Relaxed point defects in Si33C31 (P3m1)

Each is one defect in a periodic cell, named by the atoms that it adds and removes. Nearby atoms may have rearranged, and its site needn't be the most stable one. Unless it was free, the lattice is the bulk crystal's, which may come from another functional.

One Si vacancy (C217Si230), relaxed in r2SCAN:
447
Lattice="-7.7008 -2.6676 0 6.1606 -5.3353 0 0 0 81.9761" pbc="T T T"
Si -1.267 -7.641 0.082
Si 0.177 -5.753 0.082
Si -5.071 -2.613 0.082
C -3.051 -5.352 1.782
C 3.051 -5.352 1.782
C -1.54 -2.668 1.793
C 1.54 -2.634 1.782
C 0.002 -5.334 1.909
C 6.158 -5.334 1.909
C -4.621 -2.67 1.909
Si -4.6 -4.459 2.428
Si 4.6 -4.457 2.428
Si 1.541 -4.422 2.428
Si -1.539 -4.443 2.452
Si -3.078 -1.781 2.452
Si -0.003 -1.779 2.452
Si 0 -7.114 2.562
C -4.613 -4.456 4.342
C 1.545 -4.434 4.342
C 4.608 -4.448 4.342
C 0 -7.114 4.42
C -1.547 -4.441 4.354
C -3.073 -1.775 4.354
C -0.001 -1.787 4.354
Si -3.083 -5.341 4.98
Si 0.002 -5.321 4.989
Si 3.077 -5.331 4.98
Si -4.609 -2.676 4.989
Si -1.54 -2.668 4.988
Si 1.546 -2.667 4.98
Si -0.013 -0.006 4.989
C -3.079 -5.338 6.881
C 0.001 -5.328 6.886
C 3.077 -5.335 6.881
C -4.615 -2.672 6.886
C -1.54 -2.668 6.885
C 1.542 -2.665 6.881
C -0.007 -0.002 6.886
Si 0 -7.114 7.505
Si -4.618 -4.448 7.512
Si -1.541 -4.446 7.512
Si 1.541 -4.443 7.512
Si 4.617 -4.447 7.512
Si -3.08 -1.778 7.512
Si 0 -1.779 7.512
C 0 -7.114 9.406
C -4.62 -4.447 9.41
C -1.541 -4.446 9.41
C 1.541 -4.445 9.41
C 4.62 -4.446 9.41
C -3.08 -1.778 9.41
C 0.001 -1.779 9.41
Si -3.08 -5.336 10.038
Si 0 -5.335 10.036
Si 3.08 -5.335 10.038
Si -4.621 -2.668 10.036
Si -1.54 -2.668 10.038
Si 1.541 -2.668 10.038
Si 0 0 10.036
C -3.08 -5.335 11.936
C 0 -5.336 11.935
C 3.08 -5.335 11.936
C -4.621 -2.668 11.935
C -1.54 -2.668 11.936
C 1.54 -2.668 11.936
C 0 0 11.935
Si 0 -7.114 12.562
Si -4.621 -4.446 12.563
Si -1.54 -4.446 12.563
Si 1.54 -4.446 12.563
Si 4.621 -4.446 12.563
Si -3.081 -1.779 12.563
Si 0 -1.778 12.563
C 0 -7.114 14.461
C -4.62 -4.446 14.461
C -1.54 -4.446 14.461
C 1.54 -4.446 14.461
C 4.621 -4.446 14.461
C -3.08 -1.779 14.461
C 0 -1.778 14.461
Si -3.08 -5.335 15.089
Si 0 -5.335 15.089
Si 3.08 -5.335 15.089
Si -4.621 -2.668 15.089
Si -1.54 -2.668 15.089
Si 1.54 -2.668 15.089
Si 0 0 15.089
C -3.08 -5.335 16.987
C 0 -5.335 16.987
C 3.08 -5.335 16.987
C -4.621 -2.668 16.987
C -1.54 -2.668 16.987
C 1.54 -2.668 16.987
C 0 0 16.987
Si 0 -7.114 17.615
Si -4.62 -4.446 17.615
Si -1.54 -4.446 17.615
Si 1.54 -4.446 17.615
Si 4.62 -4.446 17.615
Si -3.08 -1.778 17.615
Si 0 -1.778 17.615
C 0 -7.114 19.513
C -4.62 -4.446 19.513
C -1.54 -4.446 19.513
C 1.54 -4.446 19.513
C 4.62 -4.446 19.513
C -3.08 -1.778 19.513
C 0 -1.778 19.513
Si -3.08 -5.335 20.141
Si 0 -5.335 20.141
Si 3.08 -5.335 20.141
Si -4.62 -2.668 20.141
Si -1.54 -2.668 20.141
Si 1.54 -2.668 20.141
Si 0 0 20.141
C -3.08 -5.335 22.039
C 0 -5.335 22.039
C 3.08 -5.335 22.039
C -4.62 -2.668 22.039
C -1.54 -2.668 22.039
C 1.54 -2.668 22.039
C 0 0 22.039
Si 0 -7.114 22.666
Si -4.62 -4.446 22.666
Si -1.54 -4.446 22.666
Si 1.54 -4.446 22.666
Si 4.62 -4.446 22.666
Si -3.08 -1.778 22.666
Si 0 -1.778 22.666
C 0 -7.114 24.565
C -4.62 -4.446 24.565
C -1.54 -4.446 24.565
C 1.54 -4.446 24.565
C 4.62 -4.446 24.565
C -3.08 -1.778 24.565
C 0 -1.778 24.565
Si -3.08 -5.335 25.192
Si 0 -5.335 25.192
Si 3.08 -5.335 25.192
Si -4.62 -2.668 25.192
Si -1.54 -2.668 25.192
Si 1.54 -2.668 25.192
Si 0 0 25.192
C -3.08 -5.335 27.091
C 0 -5.335 27.091
C 3.08 -5.335 27.091
C -4.62 -2.668 27.091
C -1.54 -2.668 27.091
C 1.54 -2.668 27.091
C 0 0 27.091
Si 0 -7.114 27.718
Si -4.62 -4.446 27.718
Si -1.54 -4.446 27.718
Si 1.54 -4.446 27.718
Si 4.62 -4.446 27.718
Si -3.08 -1.778 27.718
Si 0 -1.778 27.718
C 0 -7.114 29.617
C -4.62 -4.446 29.617
C -1.54 -4.446 29.617
C 1.54 -4.446 29.617
C 4.62 -4.446 29.617
C -3.08 -1.778 29.617
C 0 -1.778 29.617
Si -3.08 -5.335 30.244
Si 0 -5.335 30.244
Si 3.08 -5.335 30.244
Si -4.62 -2.668 30.244
Si -1.54 -2.668 30.244
Si 1.54 -2.668 30.244
Si 0 0 30.244
C -3.08 -5.335 32.142
C 0 -5.335 32.142
C 3.08 -5.335 32.142
C -4.62 -2.668 32.142
C -1.54 -2.668 32.142
C 1.54 -2.668 32.142
C 0 0 32.142
Si 0 -7.114 32.77
Si -4.62 -4.446 32.77
Si -1.54 -4.446 32.77
Si 1.54 -4.446 32.77
Si 4.62 -4.446 32.77
Si -3.08 -1.778 32.77
Si 0 -1.778 32.77
C 0 -7.114 34.668
C -4.62 -4.446 34.668
C -1.54 -4.446 34.668
C 1.54 -4.446 34.668
C 4.62 -4.446 34.668
C -3.08 -1.778 34.668
C 0 -1.778 34.668
Si -3.08 -5.335 35.296
Si 0 -5.335 35.296
Si 3.08 -5.335 35.296
Si -4.62 -2.668 35.296
Si -1.54 -2.668 35.296
Si 1.54 -2.668 35.296
Si 0 0 35.296
C -3.08 -5.335 37.194
C 0 -5.335 37.194
C 3.08 -5.335 37.194
C -4.62 -2.668 37.194
C -1.54 -2.668 37.194
C 1.54 -2.668 37.194
C 0 0 37.194
Si 0 -7.114 37.821
Si -4.62 -4.446 37.821
Si -1.54 -4.446 37.821
Si 1.54 -4.446 37.821
Si 4.62 -4.446 37.821
Si -3.08 -1.778 37.821
Si 0 -1.778 37.821
C 0 -7.114 39.72
C -4.62 -4.446 39.72
C -1.54 -4.446 39.72
C 1.54 -4.446 39.72
C 4.62 -4.446 39.72
C -3.08 -1.778 39.72
C 0 -1.778 39.72
Si -3.08 -5.335 40.347
Si 0 -5.335 40.347
Si 3.08 -5.335 40.347
Si -4.62 -2.668 40.347
Si -1.54 -2.668 40.347
Si 1.54 -2.668 40.347
Si 0 0 40.347
C -3.08 -5.335 42.246
C 0 -5.335 42.246
C 3.08 -5.335 42.246
C -4.62 -2.668 42.246
C -1.54 -2.668 42.246
C 1.54 -2.668 42.246
C 0 0 42.246
Si 0 -7.114 42.873
Si -4.62 -4.446 42.873
Si -1.54 -4.446 42.873
Si 1.54 -4.446 42.873
Si 4.62 -4.446 42.873
Si -3.08 -1.778 42.873
Si 0 -1.778 42.873
C 0 -7.114 44.771
C -4.62 -4.446 44.771
C -1.54 -4.446 44.771
C 1.54 -4.446 44.771
C 4.62 -4.446 44.771
C -3.08 -1.778 44.771
C 0 -1.778 44.771
Si -3.08 -5.335 45.399
Si 0 -5.335 45.399
Si 3.08 -5.335 45.399
Si -4.62 -2.668 45.399
Si -1.54 -2.668 45.399
Si 1.54 -2.668 45.399
Si 0 0 45.399
C -3.08 -5.335 47.297
C 0 -5.335 47.297
C 3.08 -5.335 47.297
C -4.62 -2.668 47.297
C -1.54 -2.668 47.297
C 1.54 -2.668 47.297
C 0 0 47.297
Si 0 -7.114 47.924
Si -4.62 -4.446 47.924
Si -1.54 -4.446 47.924
Si 1.54 -4.446 47.924
Si 4.62 -4.446 47.924
Si -3.08 -1.778 47.924
Si 0 -1.778 47.924
C 0 -7.114 49.823
C -4.62 -4.446 49.823
C -1.54 -4.446 49.823
C 1.54 -4.446 49.823
C 4.62 -4.446 49.823
C -3.08 -1.778 49.823
C 0 -1.778 49.823
Si -3.08 -5.335 50.45
Si 0 -5.335 50.45
Si 3.08 -5.335 50.45
Si -4.62 -2.668 50.45
Si -1.54 -2.668 50.45
Si 1.54 -2.668 50.45
Si 0 0 50.45
C -3.08 -5.335 52.349
C 0 -5.335 52.349
C 3.08 -5.335 52.349
C -4.62 -2.668 52.349
C -1.54 -2.668 52.349
C 1.54 -2.668 52.349
C 0 0 52.349
Si 0 -7.114 52.976
Si -4.62 -4.446 52.976
Si -1.54 -4.446 52.976
Si 1.54 -4.446 52.976
Si 4.62 -4.446 52.976
Si -3.08 -1.778 52.976
Si 0 -1.778 52.976
C 0 -7.114 54.874
C -4.62 -4.446 54.874
C -1.54 -4.446 54.874
C 1.54 -4.446 54.874
C 4.62 -4.446 54.874
C -3.08 -1.778 54.874
C 0 -1.778 54.874
Si -3.08 -5.335 55.502
Si 0 -5.335 55.502
Si 3.08 -5.335 55.502
Si -4.62 -2.668 55.502
Si -1.54 -2.668 55.502
Si 1.54 -2.668 55.502
Si 0 0 55.502
C -3.08 -5.335 57.4
C 0 -5.335 57.4
C 3.08 -5.335 57.4
C -4.62 -2.668 57.4
C -1.54 -2.668 57.4
C 1.54 -2.668 57.4
C 0 0 57.4
Si 0 -7.114 58.027
Si -4.62 -4.446 58.027
Si -1.54 -4.446 58.027
Si 1.54 -4.446 58.027
Si 4.62 -4.446 58.027
Si -3.08 -1.778 58.027
Si 0 -1.778 58.027
C 0 -7.114 59.926
C -4.62 -4.446 59.926
C -1.54 -4.446 59.926
C 1.54 -4.446 59.926
C 4.62 -4.446 59.926
C -3.08 -1.778 59.926
C 0 -1.778 59.926
Si -3.08 -5.335 60.553
Si 0 -5.335 60.553
Si 3.08 -5.335 60.553
Si -4.62 -2.668 60.553
Si -1.54 -2.668 60.553
Si 1.54 -2.668 60.553
Si 0 0 60.553
C -3.08 -5.335 62.452
C 0 -5.335 62.452
C 3.08 -5.335 62.452
C -4.62 -2.668 62.452
C -1.54 -2.668 62.452
C 1.54 -2.668 62.452
C 0 0 62.452
Si 0 -7.114 63.079
Si -4.62 -4.446 63.079
Si -1.54 -4.446 63.079
Si 1.54 -4.446 63.079
Si 4.62 -4.446 63.079
Si -3.08 -1.778 63.079
Si 0 -1.778 63.079
C 0 -7.114 64.977
C -4.62 -4.446 64.977
C -1.54 -4.446 64.977
C 1.54 -4.446 64.977
C 4.62 -4.446 64.977
C -3.08 -1.778 64.977
C 0 -1.778 64.977
Si -3.08 -5.335 65.605
Si 0 -5.335 65.605
Si 3.08 -5.335 65.605
Si -4.62 -2.668 65.605
Si -1.54 -2.668 65.605
Si 1.54 -2.668 65.605
Si 0 0 65.605
C -3.08 -5.335 67.503
C 0 -5.335 67.503
C 3.08 -5.335 67.503
C -4.621 -2.668 67.503
C -1.54 -2.668 67.503
C 1.54 -2.668 67.503
C 0 0 67.503
Si 0 -7.114 68.131
Si -4.62 -4.446 68.131
Si -1.54 -4.446 68.131
Si 1.54 -4.446 68.131
Si 4.62 -4.446 68.131
Si -3.08 -1.778 68.131
Si 0 -1.778 68.131
C 0 -7.114 70.029
C -4.62 -4.446 70.029
C -1.54 -4.446 70.029
C 1.54 -4.446 70.029
C 4.62 -4.446 70.029
C -3.08 -1.778 70.029
C 0 -1.778 70.029
Si -3.08 -5.335 70.657
Si 0 -5.335 70.656
Si 3.08 -5.335 70.657
Si -4.62 -2.668 70.656
Si -1.54 -2.668 70.656
Si 1.54 -2.668 70.657
Si 0 0 70.656
C -3.08 -5.335 72.556
C 0.001 -5.335 72.555
C 3.08 -5.336 72.556
C 6.16 -5.335 72.555
C -4.621 -2.669 72.555
C -1.54 -2.668 72.554
C 1.54 -2.667 72.556
Si 0 -7.114 73.181
Si -4.62 -4.447 73.184
Si -1.539 -4.446 73.182
Si 1.54 -4.446 73.184
Si 4.62 -4.446 73.184
Si -3.081 -1.78 73.182
Si -0.001 -1.777 73.182
C 0 -7.114 75.075
C -4.62 -4.447 75.085
C -1.536 -4.445 75.08
C 1.541 -4.445 75.085
C 4.619 -4.446 75.085
C -3.082 -1.783 75.08
C -0.003 -1.775 75.08
Si -1.534 -7.997 75.714
Si -3.073 -5.333 75.704
Si 0.002 -5.344 75.714
Si 3.079 -5.343 75.704
Si -4.629 -2.665 75.714
Si -1.54 -2.668 75.708
Si 1.534 -2.662 75.704
C -1.536 -7.989 77.605
C 3.073 -5.352 77.616
C -3.062 -5.333 77.616
C 0.01 -5.345 77.605
C -4.634 -2.671 77.605
C -1.54 -2.668 77.622
C 1.529 -2.653 77.616
Si 4.623 -4.454 78.205
Si -4.615 -4.44 78.205
Si -1.504 -4.449 78.229
Si 1.532 -4.445 78.205
Si -3.101 -1.809 78.229
Si -0.016 -1.745 78.229
Si 0 -7.114 78.386
Si -4.342 -4.726 80.508
Si 4.239 -4.548 80.508
Si 1.643 -4.065 80.508
Si -1.003 -4.488 80.58
Si -3.386 -2.223 80.58
Si -0.232 -1.292 80.58
Si -1.54 -2.668 81.848
Si -2.621 -5.578 81.882
Si 2.641 -5.612 81.882
Si 1.52 -2.149 81.882
